Relaxed structures: F-43m SiC(110) on Fm-3m SnTe(100)

3 cells of SiC(110) on 2 of SnTe(100), with [001] along [011]; the film is strained by +3.0% and −2.9% in the plane and −0.6% along its normal. The learned potential PET-MAD placed the film on the substrate, for up to three pairs of terminations. DFT then relaxed up to 6 Å on each side of the interface, with the rest of the substrate held and the rest of the film rigid, and the same atoms of each slab alone.

The interface (36 C, 36 Si, 14 Sn and 14 Te atoms), relaxed in r2SCAN+rVV10:
100
Lattice="4.4811 0 0 0 8.9622 0 0 0 51.2" pbc="T T F"
Te 2.231 2.232 6.518
Te 2.231 6.713 6.518
Sn 0 0.02 6.622
Sn 0 4.501 6.622
Sn 2.232 2.244 9.54
Sn 2.232 6.725 9.54
Te 4.465 4.472 9.605
Te 4.465 8.953 9.605
Sn 0 0 12.839
Te 2.24 2.24 12.839
Sn 0 4.481 12.839
Te 2.24 6.722 12.839
Te 0 0 16.008
Sn 2.24 2.24 16.008
Te 0 4.481 16.008
Sn 2.24 6.722 16.008
Sn 0 0 19.177
Te 2.24 2.24 19.177
Sn 0 4.481 19.177
Te 2.24 6.722 19.177
Sn 2.159 2.212 22.181
Sn 2.159 6.748 22.181
Te 0.052 4.479 22.253
Te 0.034 8.96 22.304
Te 2.597 2.478 25.455
Te 2.597 6.474 25.455
Sn 0.223 4.476 25.621
Sn 4.013 8.957 26.531
C 0.744 4.476 27.859
C 0.721 1.398 28.026
Si 1.724 2.908 27.953
Si 1.724 6.044 27.953
C 0.721 7.554 28.026
Si 1.919 8.957 28.123
C 2.955 2.968 29.4
Si 4.066 4.476 29.374
C 2.955 5.984 29.401
Si 4.094 1.47 29.513
Si 4.094 7.482 29.513
C 2.989 8.957 29.638
C 0.699 4.476 30.945
C 0.72 1.5 31.041
Si 1.84 2.987 30.98
Si 1.84 5.965 30.98
C 0.72 7.452 31.041
Si 1.838 8.957 31.077
C 2.952 2.99 32.519
Si 4.09 4.476 32.513
C 2.952 5.962 32.519
Si 4.08 1.495 32.55
Si 4.08 7.457 32.55
C 2.96 8.957 32.578
C 0.713 1.488 34.069
Si 1.843 2.982 34.069
C 0.713 4.476 34.069
Si 1.843 5.97 34.069
C 0.713 7.463 34.069
Si 1.843 8.957 34.069
Si 4.083 1.489 35.598
C 2.953 2.982 35.597
Si 4.083 4.476 35.598
C 2.953 5.97 35.597
Si 4.083 7.463 35.598
C 2.953 8.957 35.597
C 0.713 1.488 37.126
Si 1.843 2.982 37.126
C 0.713 4.476 37.126
Si 1.843 5.97 37.126
C 0.713 7.463 37.126
Si 1.843 8.957 37.126
Si 4.083 1.489 38.655
C 2.953 2.982 38.655
Si 4.083 4.476 38.655
C 2.953 5.97 38.655
Si 4.083 7.463 38.655
C 2.953 8.957 38.655
C 0.717 1.489 40.179
Si 1.846 2.982 40.183
C 0.717 4.476 40.179
Si 1.846 5.97 40.183
C 0.717 7.463 40.179
Si 1.846 8.957 40.183
Si 4.08 1.486 41.686
C 2.949 2.98 41.713
Si 4.08 4.473 41.686
C 2.949 5.967 41.713
Si 4.08 7.461 41.686
C 2.949 8.955 41.713
C 0.739 1.485 43.248
C 0.739 4.473 43.248
C 0.739 7.46 43.248
Si 1.843 2.979 43.289
Si 1.843 5.966 43.289
Si 1.843 8.953 43.289
Si 3.857 1.485 44.49
Si 3.857 4.473 44.49
Si 3.857 7.46 44.49
C 2.987 2.978 44.739
C 2.987 5.966 44.739
C 2.987 8.953 44.739

The strained slab of F-43m SiC(110) alone (36 C and 36 Si atoms), relaxed in r2SCAN+rVV10:
72
Lattice="4.4811 0 0 0 8.9622 0 0 0 30.24" pbc="T T F"
C 0.767 1.488 6.736
C 0.767 4.476 6.736
C 0.767 7.464 6.736
Si 1.658 2.982 6.967
Si 1.659 5.97 6.967
Si 1.659 8.957 6.967
Si 4.107 1.489 8.183
C 3.003 2.983 8.225
Si 4.107 4.476 8.183
C 3.003 5.97 8.225
Si 4.107 7.463 8.183
C 3.003 8.957 8.225
C 0.721 1.489 9.768
Si 1.851 2.983 9.783
C 0.721 4.477 9.768
Si 1.852 5.97 9.783
C 0.721 7.464 9.768
Si 1.852 8.958 9.783
Si 4.105 1.489 11.294
C 2.975 2.982 11.297
Si 4.104 4.476 11.294
C 2.975 5.97 11.297
Si 4.105 7.463 11.294
C 2.975 8.957 11.297
C 0.73 1.488 12.827
Si 1.86 2.982 12.827
C 0.73 4.476 12.827
Si 1.86 5.97 12.827
C 0.73 7.463 12.827
Si 1.86 8.957 12.827
Si 4.101 1.489 14.356
C 2.971 2.982 14.356
Si 4.101 4.476 14.356
C 2.971 5.97 14.356
Si 4.101 7.463 14.356
C 2.971 8.957 14.356
C 0.73 1.488 15.885
Si 1.86 2.982 15.885
C 0.73 4.476 15.885
Si 1.86 5.97 15.885
C 0.73 7.463 15.885
Si 1.86 8.957 15.885
Si 4.101 1.489 17.413
C 2.971 2.982 17.413
Si 4.101 4.476 17.413
C 2.971 5.97 17.413
Si 4.101 7.463 17.413
C 2.971 8.957 17.413
C 0.734 1.489 18.937
Si 1.864 2.982 18.941
C 0.734 4.476 18.937
Si 1.864 5.97 18.941
C 0.734 7.463 18.937
Si 1.864 8.957 18.941
Si 4.098 1.486 20.444
Si 4.098 4.473 20.444
Si 4.098 7.461 20.444
C 2.967 2.98 20.471
C 2.967 5.968 20.471
C 2.967 8.955 20.471
C 0.756 1.485 22.007
Si 1.861 2.979 22.047
C 0.756 4.473 22.007
Si 1.861 5.966 22.047
C 0.756 7.46 22.007
Si 1.861 8.954 22.047
Si 3.875 1.485 23.249
Si 3.875 4.473 23.249
Si 3.875 7.46 23.249
C 3.005 2.978 23.497
C 3.005 5.966 23.497
C 3.005 8.953 23.497
